Relaxed surfaces of Hf5NiSb3 (P63/mcm)

Miller indices refer to the conventional cell with roughly a = 8.5 Å, c = 5.7 Å. A slab's termination, or an adsorbate's site, needn't be the most stable one. Unless it was free, the lattice is the bulk crystal's, which may come from another functional.

A (10-10) slab (20 Hf, 4 Ni and 12 Sb atoms), relaxed in r2SCAN:
36
Lattice="5.6922 0 0 0 8.5357 0 0 0 28.1483" pbc="T T F"
Sb 1.423 2.499 7.337
Sb 4.269 6.037 7.337
Hf 0 0 8.043
Hf 2.846 0 8.043
Hf 4.269 3.236 8.516
Hf 1.423 5.3 8.516
Ni 0 4.268 10.327
Ni 2.846 4.268 10.327
Sb 4.269 0.971 10.412
Hf 1.423 2.094 10.352
Hf 4.269 6.441 10.352
Sb 1.423 7.565 10.412
Hf 4.269 3.204 12.27
Hf 1.423 5.331 12.27
Hf 0 0 12.859
Hf 2.846 0 12.859
Sb 1.423 2.591 13.253
Sb 4.269 5.945 13.253
Sb 4.269 1.677 14.895
Sb 1.423 6.858 14.895
Hf 0 4.268 15.289
Hf 2.846 4.268 15.289
Hf 1.423 1.064 15.878
Hf 4.269 7.472 15.878
Sb 1.423 3.297 17.736
Sb 4.269 5.239 17.736
Ni 0 0 17.822
Ni 2.846 0 17.822
Hf 4.269 2.174 17.796
Hf 1.423 6.362 17.796
Hf 1.423 1.032 19.633
Hf 4.269 7.503 19.633
Hf 0 4.268 20.106
Hf 2.846 4.268 20.106
Sb 4.269 1.769 20.811
Sb 1.423 6.766 20.811

A (11-20) slab (30 Hf, 6 Ni and 18 Sb atoms), relaxed in r2SCAN:
54
Lattice="5.6922 0 0 0 14.7843 0 0 0 27.892" pbc="T T F"
Sb 4.269 2.993 7.909
Sb 4.269 11.791 7.909
Hf 4.269 0 7.961
Sb 4.269 7.392 8.635
Hf 1.423 2.136 8.679
Hf 1.423 12.648 8.679
Ni 0.271 0 9.552
Ni 2.575 0 9.552
Hf 2.862 4.931 9.698
Hf 5.677 4.931 9.698
Hf 2.862 9.854 9.698
Hf 5.677 9.854 9.698
Sb 1.423 7.392 10.52
Hf 4.269 1.812 10.719
Hf 4.269 12.973 10.719
Sb 1.423 2.907 11.375
Sb 1.423 11.877 11.375
Hf 4.269 7.392 11.774
Hf 1.423 0 11.891
Sb 4.269 4.49 12.278
Sb 4.269 10.295 12.278
Hf 1.423 5.549 12.839
Hf 1.423 9.235 12.839
Sb 4.269 0 13.015
Hf 0 2.461 13.946
Hf 2.846 2.461 13.946
Ni 0 7.392 13.946
Ni 2.846 7.392 13.946
Hf 0 12.324 13.946
Hf 2.846 12.324 13.946
Sb 1.423 0 14.877
Hf 4.269 5.549 15.053
Hf 4.269 9.235 15.053
Sb 1.423 4.49 15.614
Sb 1.423 10.295 15.614
Hf 4.269 0 16.001
Hf 1.423 7.392 16.118
Sb 4.269 2.907 16.517
Sb 4.269 11.877 16.517
Hf 1.423 1.812 17.173
Hf 1.423 12.973 17.173
Sb 4.269 7.392 17.372
Hf 0.016 4.931 18.194
Hf 2.83 4.931 18.194
Hf 0.016 9.854 18.194
Hf 2.83 9.854 18.194
Ni 3.117 0 18.34
Ni 5.421 0 18.34
Hf 4.269 2.136 19.213
Hf 4.269 12.648 19.213
Sb 1.423 7.392 19.257
Hf 1.423 0 19.931
Sb 1.423 2.993 19.983
Sb 1.423 11.791 19.983

A (0001) slab (40 Hf, 8 Ni and 24 Sb atoms), relaxed in r2SCAN:
72
Lattice="8.5357 0 0 0 14.7843 0 0 0 26.3843" pbc="T T F"
Ni 4.277 7.389 7.534
Hf 0.001 4.917 7.628
Hf 4.266 12.333 7.633
Sb 3.361 0.066 8.582
Sb 6.775 2.916 8.586
Sb 2.614 4.393 8.568
Sb 7.736 7.45 8.582
Sb 2.506 10.331 8.578
Sb 6.88 11.809 8.596
Hf 5.321 5.709 9.107
Hf 2.308 7.34 9.119
Hf 5.223 9.128 9.102
Hf 6.404 14.73 9.141
Hf 0.993 1.857 9.156
Hf 1.081 12.983 9.155
Hf 4.25 2.465 10.15
Hf 0.017 9.856 10.156
Hf 0.003 4.916 10.345
Hf 4.266 12.332 10.341
Ni 8.511 0.001 10.409
Ni 4.293 7.394 10.647
Sb 5.148 0.041 11.741
Sb 5.92 4.464 11.737
Sb 0.919 7.42 11.747
Sb 5.98 10.281 11.736
Hf 7.446 1.92 11.786
Sb 1.715 2.906 11.752
Hf 3.186 9.309 11.848
Sb 1.654 11.847 11.752
Hf 7.408 12.882 11.781
Hf 2.184 14.768 11.776
Hf 3.155 5.499 11.852
Hf 6.492 7.366 11.861
Ni 8.519 14.782 13.084
Hf 4.27 2.465 13.181
Hf 8.534 4.927 13.203
Hf 8.533 9.857 13.185
Hf 4.27 12.319 13.199
Ni 4.285 7.394 13.301
Hf 6.312 0.026 14.523
Hf 1.113 1.893 14.532
Hf 1.082 12.868 14.536
Sb 6.883 2.928 14.648
Sb 2.553 4.486 14.632
Hf 5.358 5.472 14.598
Hf 2.084 7.408 14.608
Sb 7.655 7.351 14.644
Hf 5.395 9.294 14.603
Sb 2.614 10.329 14.632
Sb 6.824 11.895 14.648
Sb 3.349 14.756 14.637
Ni 8.511 14.782 15.737
Hf 4.265 2.476 16.039
Ni 4.292 7.391 15.975
Hf 0.002 9.844 16.043
Hf 0.017 4.927 16.235
Hf 4.251 12.321 16.229
Hf 3.275 5.535 17.228
Hf 6.4 7.446 17.243
Hf 3.187 9.193 17.229
Hf 1.96 0.052 17.266
Hf 7.483 1.683 17.277
Hf 7.58 13.048 17.282
Sb 1.653 3 17.816
Sb 6.029 4.476 17.798
Sb 0.907 7.326 17.802
Sb 5.924 10.367 17.788
Sb 1.762 11.846 17.807
Sb 5.068 14.727 17.803
Hf 4.267 2.475 18.756
Hf 0.002 9.844 18.751
Ni 8.526 0.003 18.851

A (21-30) slab (40 Hf, 8 Ni and 24 Sb atoms), relaxed in r2SCAN:
72
Lattice="5.6922 0 0 0 22.5834 0 0 0 27.7332" pbc="T T F"
Sb 4.269 18.825 7.393
Hf 4.269 15.852 7.981
Hf 1.423 18.044 8.343
Sb 4.269 12.878 8.479
Hf 0.004 20.938 8.926
Hf 2.842 20.938 8.926
Sb 1.423 0.931 9.065
Hf 1.423 13.873 9.081
Ni 0.262 16.123 9.555
Ni 2.585 16.123 9.555
Sb 4.269 8.646 10.105
Sb 4.269 4.177 10.256
Hf 4.269 1.197 10.361
Hf 4.269 18.132 10.367
Hf 2.857 11.296 10.581
Hf 5.681 11.296 10.581
Sb 1.423 19.259 10.886
Hf 4.269 14.547 11.022
Hf 1.423 3.221 11.051
Sb 4.269 21.054 11.491
Hf 2.864 6.409 11.564
Hf 5.675 6.409 11.564
Sb 1.423 8.989 11.79
Hf 1.423 22.133 11.795
Sb 1.423 13.563 11.867
Hf 1.423 16.505 11.858
Ni 0.007 1.626 12.41
Ni 2.839 1.626 12.41
Sb 4.269 16.769 12.945
Sb 4.269 12.199 13.028
Hf 4.269 9.279 13.16
Hf 4.269 3.612 13.281
Hf 0.001 19.353 13.465
Hf 2.845 19.353 13.465
Sb 1.423 4.749 13.552
Hf 1.423 11.189 13.753
Hf 4.269 0.103 13.98
Sb 4.269 6.543 14.181
Hf 2.847 14.522 14.268
Hf 5.691 14.522 14.268
Hf 1.423 7.68 14.452
Hf 1.423 2.013 14.573
Sb 1.423 21.676 14.706
Sb 1.423 17.106 14.788
Ni 2.853 9.666 15.323
Ni 5.685 9.666 15.323
Sb 4.269 2.303 15.943
Hf 4.269 11.742 15.938
Hf 4.269 17.37 15.876
Sb 4.269 20.312 15.866
Hf 0.018 4.882 16.169
Hf 2.828 4.882 16.169
Sb 1.423 12.821 16.243
Hf 4.269 8.071 16.682
Hf 1.423 19.328 16.711
Sb 4.269 14.616 16.848
Hf 0.011 22.579 17.152
Hf 2.835 22.579 17.152
Hf 1.423 10.095 17.372
Hf 1.423 15.743 17.367
Sb 1.423 7.115 17.477
Sb 1.423 2.645 17.628
Ni 3.108 17.752 18.178
Ni 5.431 17.752 18.178
Sb 4.269 10.361 18.669
Hf 4.269 20.002 18.652
Hf 2.85 12.937 18.807
Hf 5.688 12.937 18.807
Sb 1.423 20.997 19.255
Hf 4.269 15.831 19.39
Hf 1.423 18.023 19.752
Sb 1.423 15.05 20.34
